Relaxed surfaces of Ag9Sr3S8 (P-3m1)

Miller indices refer to the conventional cell with roughly a = 8.5 Å, c = 7.0 Å. A slab's termination, or an adsorbate's site, needn't be the most stable one. Unless it was free, the lattice is the bulk crystal's, which may come from another functional.

A (02-21) slab (27 Ag, 24 S and 9 Sr atoms), relaxed in RPBE with the first 20 atoms held:
60
Lattice="8.6576 0 0 -4.3288 16.1618 0 0 0 24.0712" pbc="T T F"
Ag 2.119 1.767 11.021
Ag 6.539 1.767 11.021
Ag 0 9.812 11.091
Ag 4.329 9.882 11.068
S 0 0.373 11.739
S 4.329 0.385 11.737
S -2.171 8.459 11.73
S 2.171 8.459 11.73
Ag 0 6.342 12.036
Sr 4.329 6.342 12.036
Sr -2.164 14.423 12.036
Sr 2.164 14.423 12.036
S 2.171 4.225 12.342
S 6.487 4.225 12.342
S 0 12.311 12.332
S 4.329 12.299 12.334
Ag 4.329 2.801 13.003
Ag 0 2.872 12.98
Ag -2.119 10.916 13.05
Ag 2.119 10.916 13.05
S 2.365 2.116 8.419
S 6.293 2.116 8.419
Ag 0 2.547 8.357
S 0 5.978 8.388
S 4.329 10.074 8.352
S 0 10.214 8.413
Ag -2.245 11.496 8.353
Ag 2.245 11.496 8.353
Ag 4.329 3.748 8.576
Sr 4.329 0.004 8.714
Sr -2.122 8.035 8.758
Sr 2.122 8.035 8.758
S -2.151 14.046 8.941
S 2.151 14.046 8.941
S 4.329 6.136 9.051
Ag 4.329 15.799 9.18
Ag 0 12.743 9.723
Ag 4.329 12.903 9.778
Ag 1.517 4.792 9.972
Ag 7.141 4.792 9.972
Ag -1.517 7.892 14.099
Ag 1.517 7.892 14.099
Ag 0 15.943 14.293
Ag 4.329 16.103 14.348
Ag 0 13.046 14.891
S 4.329 6.548 15.021
S -2.178 14.8 15.131
S 2.178 14.8 15.131
Sr 2.122 4.649 15.314
Sr 6.535 4.649 15.314
Sr 4.329 12.68 15.357
Ag 4.329 8.936 15.496
Ag 2.245 1.188 15.718
Ag 6.413 1.188 15.718
S 0 2.469 15.658
S 4.329 2.609 15.719
S 0 6.706 15.683
Ag 0 10.137 15.714
S -2.365 10.567 15.653
S 2.365 10.567 15.653

A (02-21) slab (27 Ag, 24 S and 9 Sr atoms), relaxed in RPBE with the first 32 atoms held:
60
Lattice="8.6576 0 0 -4.3288 16.1618 0 0 0 24.0712" pbc="T T F"
Ag 0 2.547 7.107
S 0 5.978 7.138
S 4.329 10.074 7.102
Ag -2.245 11.496 7.103
Ag 2.245 11.496 7.103
S 2.365 2.116 7.169
S 6.293 2.116 7.169
S 0 10.214 7.163
Ag 4.329 3.748 7.326
Sr 4.329 0.004 7.464
Sr -2.122 8.035 7.508
Sr 2.122 8.035 7.508
S -2.151 14.046 7.691
S 2.151 14.046 7.691
S 4.329 6.136 7.801
Ag 4.329 15.799 7.93
Ag 0 12.743 8.473
Ag 4.329 12.903 8.528
Ag 1.517 4.792 8.722
Ag 7.141 4.792 8.722
Ag 2.119 1.767 9.771
Ag 6.539 1.767 9.771
Ag 0 9.812 9.841
Ag 4.329 9.882 9.818
S 0 0.373 10.489
S 4.329 0.385 10.487
S -2.171 8.459 10.48
S 2.171 8.459 10.48
Ag 0 6.342 10.786
Sr 4.329 6.342 10.786
Sr -2.164 14.423 10.786
Sr 2.164 14.423 10.786
S 2.152 4.191 11.113
S 6.506 4.191 11.113
S 0 12.263 11.053
S 4.329 12.294 11.127
Ag 4.329 2.683 11.932
Ag 0 2.818 11.929
Ag -2.097 10.839 12.056
Ag 2.097 10.839 12.056
Ag -1.505 7.866 12.827
Ag 1.505 7.866 12.827
Ag 0 15.907 13.05
Ag 4.329 16.098 13.096
Ag 0 13.005 13.596
S 4.329 6.572 13.761
S -2.178 14.807 13.881
S 2.178 14.807 13.881
Sr 2.124 4.669 14.086
Sr 6.533 4.669 14.086
Sr 4.329 12.7 14.142
Ag 4.329 8.949 14.299
Ag 2.254 1.186 14.485
Ag 6.404 1.186 14.485
S 0 2.484 14.52
S 0 6.748 14.461
Ag 0 10.123 14.525
S 4.329 2.634 14.569
S -2.373 10.58 14.588
S 2.373 10.58 14.588

A (02-21) slab with CO2H added as an adsorbate (27 Ag, 1 C, 1 H, 2 O, 24 S and 9 Sr atoms), relaxed in RPBE with the first 32 atoms held:
64
Lattice="8.6576 0 0 -4.3288 16.1618 0 0 0 24.0712" pbc="T T F"
Ag 0 2.547 7.107
S 0 5.978 7.138
S 4.329 10.074 7.102
Ag -2.245 11.496 7.103
Ag 2.245 11.496 7.103
S 2.365 2.116 7.169
S 6.293 2.116 7.169
S 0 10.214 7.163
Ag 4.329 3.748 7.326
Sr 4.329 0.004 7.464
Sr -2.122 8.035 7.508
Sr 2.122 8.035 7.508
S -2.151 14.046 7.691
S 2.151 14.046 7.691
S 4.329 6.136 7.801
Ag 4.329 15.799 7.93
Ag 0 12.743 8.473
Ag 4.329 12.903 8.528
Ag 1.517 4.792 8.722
Ag 7.141 4.792 8.722
Ag 2.119 1.767 9.771
Ag 6.539 1.767 9.771
Ag 0 9.812 9.841
Ag 4.329 9.882 9.818
S 0 0.373 10.489
S 4.329 0.385 10.487
S -2.171 8.459 10.48
S 2.171 8.459 10.48
Ag 0 6.342 10.786
Sr 4.329 6.342 10.786
Sr -2.164 14.423 10.786
Sr 2.164 14.423 10.786
S 0.059 12.292 11.036
S 2.143 4.197 11.124
S 6.6 4.284 11.191
S 4.325 12.273 11.211
Ag 4.427 2.819 11.796
Ag -0.06 2.733 12.026
Ag 2.127 11.119 12.303
Ag -1.78 11.23 12.358
Ag 1.157 8.357 12.728
Ag 6.007 8.505 12.979
Ag 4.368 15.988 13.024
Ag 4.363 0.044 13.055
Ag 0.051 13.329 13.565
S 4.397 6.535 13.833
S -2.144 14.798 13.917
S 2.211 14.793 13.911
Sr 2.26 4.507 14.025
S 0.047 6.655 14.192
Sr 6.502 4.573 14.327
Sr 4.4 12.721 14.269
S 4.368 2.487 14.504
Ag 3.457 8.623 14.539
Ag 2.154 1.117 14.615
Ag 6.594 1.138 14.567
S 0.059 2.546 14.638
S -2.42 10.42 14.658
Ag -0.054 10.595 14.74
S 2.312 10.695 14.896
C -0.352 6.737 15.944
H 0.827 8.226 16.174
O -1.156 5.937 16.424
O 0.246 7.655 16.721

A (02-21) slab with CO2H added as an adsorbate (27 Ag, 1 C, 1 H, 2 O, 24 S and 9 Sr atoms), relaxed in RPBE with the first 32 atoms held:
64
Lattice="8.6576 0 0 -4.3288 16.1618 0 0 0 24.0712" pbc="T T F"
Ag 0 2.547 7.107
S 0 5.978 7.138
S 4.329 10.074 7.102
Ag -2.245 11.496 7.103
Ag 2.245 11.496 7.103
S 2.365 2.116 7.169
S 6.293 2.116 7.169
S 0 10.214 7.163
Ag 4.329 3.748 7.326
Sr 4.329 0.004 7.464
Sr -2.122 8.035 7.508
Sr 2.122 8.035 7.508
S -2.151 14.046 7.691
S 2.151 14.046 7.691
S 4.329 6.136 7.801
Ag 4.329 15.799 7.93
Ag 0 12.743 8.473
Ag 4.329 12.903 8.528
Ag 1.517 4.792 8.722
Ag 7.141 4.792 8.722
Ag 2.119 1.767 9.771
Ag 6.539 1.767 9.771
Ag 0 9.812 9.841
Ag 4.329 9.882 9.818
S 0 0.373 10.489
S 4.329 0.385 10.487
S -2.171 8.459 10.48
S 2.171 8.459 10.48
Ag 0 6.342 10.786
Sr 4.329 6.342 10.786
Sr -2.164 14.423 10.786
Sr 2.164 14.423 10.786
S 2.202 4.139 11.032
S 0.037 12.295 11.044
S 6.491 4.192 11.09
S 4.337 12.298 11.166
Ag 4.319 2.584 11.888
Ag -2.677 10.437 12.176
Ag 0.046 3.67 12.257
Ag 1.618 10.961 12.441
Ag -1.397 7.811 12.749
Ag 1.689 7.649 12.849
Ag -0.076 0.626 12.989
Ag -0.894 12.356 13.466
S 4.111 6.661 13.732
S -2.32 14.809 13.873
S 2.45 15.004 13.87
Ag 0.061 15.056 13.989
Sr 4.242 12.702 14.227
Ag 2.444 1.102 14.334
Ag 6.152 1.209 14.442
S 4.265 2.766 14.443
Ag 4.466 8.983 14.378
S -0.012 2.644 14.558
S -0.036 6.95 14.592
S 2.392 10.465 14.717
Sr 6.335 4.901 14.787
Ag 0.024 9.649 14.803
S -2.302 10.673 14.774
Sr 2.189 4.855 15.09
O 5.504 5.136 17.041
O 3.244 5.098 17.247
C 4.424 5.171 17.707
H 4.523 5.278 18.811

A (02-21) slab with CO2H added as an adsorbate (27 Ag, 1 C, 1 H, 2 O, 24 S and 9 Sr atoms), relaxed in RPBE with the first 32 atoms held:
64
Lattice="8.6576 0 0 -4.3288 16.1618 0 0 0 24.0712" pbc="T T F"
Ag 0 2.547 7.107
S 0 5.978 7.138
S 4.329 10.074 7.102
Ag -2.245 11.496 7.103
Ag 2.245 11.496 7.103
S 2.365 2.116 7.169
S 6.293 2.116 7.169
S 0 10.214 7.163
Ag 4.329 3.748 7.326
Sr 4.329 0.004 7.464
Sr -2.122 8.035 7.508
Sr 2.122 8.035 7.508
S -2.151 14.046 7.691
S 2.151 14.046 7.691
S 4.329 6.136 7.801
Ag 4.329 15.799 7.93
Ag 0 12.743 8.473
Ag 4.329 12.903 8.528
Ag 1.517 4.792 8.722
Ag 7.141 4.792 8.722
Ag 2.119 1.767 9.771
Ag 6.539 1.767 9.771
Ag 0 9.812 9.841
Ag 4.329 9.882 9.818
S 0 0.373 10.489
S 4.329 0.385 10.487
S -2.171 8.459 10.48
S 2.171 8.459 10.48
Ag 0 6.342 10.786
Sr 4.329 6.342 10.786
Sr -2.164 14.423 10.786
Sr 2.164 14.423 10.786
S 6.388 4.125 11.017
S 2.223 4.19 11.078
S 0.044 12.312 11.058
S 4.318 12.266 11.172
Ag -0.078 3.565 11.983
Ag 4.526 2.29 12.103
Ag 5.85 10.179 12.31
Ag 1.571 11.049 12.544
Ag 1.354 7.931 12.714
Ag -1.633 7.494 12.9
Ag 8.218 0.648 13.034
Ag -1.034 12.286 13.398
S 4.735 6.524 13.797
S -2.316 14.714 13.836
S 2.429 14.959 13.927
Ag 0.047 14.985 13.979
Sr 2.386 4.753 14.094
Sr 4.22 12.657 14.241
Ag 2.463 1.031 14.255
S 0.34 2.63 14.312
Ag 3.79 8.665 14.341
S 4.393 2.646 14.545
S 0.17 6.871 14.575
S -2.349 10.634 14.749
Ag -0.096 9.618 14.815
S 2.282 10.483 14.827
Sr 6.703 4.551 14.936
Ag 6.168 0.876 15.303
O 6.754 3.765 17.183
O 6.61 1.506 17.48
C 6.747 2.696 17.877
H 6.881 2.824 18.976

A (02-21) slab (27 Ag, 24 S and 9 Sr atoms), relaxed in RPBE with the first 32 atoms held:
60
Lattice="8.6576 0 0 -4.3288 16.1618 0 0 0 24.0712" pbc="T T F"
Ag 0 2.547 7.107
S 0 5.978 7.138
S 4.329 10.074 7.102
Ag -2.245 11.496 7.103
Ag 2.245 11.496 7.103
S 2.365 2.116 7.169
S 6.293 2.116 7.169
S 0 10.214 7.163
Ag 4.329 3.748 7.326
Sr 4.329 0.004 7.464
Sr -2.122 8.035 7.508
Sr 2.122 8.035 7.508
S -2.151 14.046 7.691
S 2.151 14.046 7.691
S 4.329 6.136 7.801
Ag 4.329 15.799 7.93
Ag 0 12.743 8.473
Ag 4.329 12.903 8.528
Ag 1.517 4.792 8.722
Ag 7.141 4.792 8.722
Ag 2.119 1.767 9.771
Ag 6.539 1.767 9.771
Ag 0 9.812 9.841
Ag 4.329 9.882 9.818
S 0 0.373 10.489
S 4.329 0.385 10.487
S -2.171 8.459 10.48
S 2.171 8.459 10.48
Ag 0 6.342 10.786
Sr 4.329 6.342 10.786
Sr -2.164 14.423 10.786
Sr 2.164 14.423 10.786
S 0.114 12.306 11.041
S 2.254 4.212 11.078
S 6.558 4.208 11.12
S 4.299 12.254 11.184
Ag 0.093 2.903 11.815
Ag 4.376 2.456 12.001
Ag 2.016 10.87 12.206
Ag 5.679 10.11 12.355
Ag 1.341 7.9 12.719
Ag -1.657 7.577 12.877
Ag -0.897 11.888 13.223
Ag 8.446 0.35 13.323
S 4.661 6.544 13.782
Ag -0.111 14.596 13.933
S 2.299 14.749 13.889
S -2.48 14.798 13.853
Sr 2.288 4.732 14.025
Sr 6.719 4.474 14.117
Ag 2.563 1.001 14.344
Ag 3.738 8.689 14.336
Sr 4.25 12.605 14.263
Ag 5.773 0.814 14.376
S 0.326 2.574 14.416
S 0.101 6.785 14.536
S 4.377 2.743 14.628
S 2.229 10.518 14.73
S -2.3 10.607 14.766
Ag -0.065 9.482 14.851
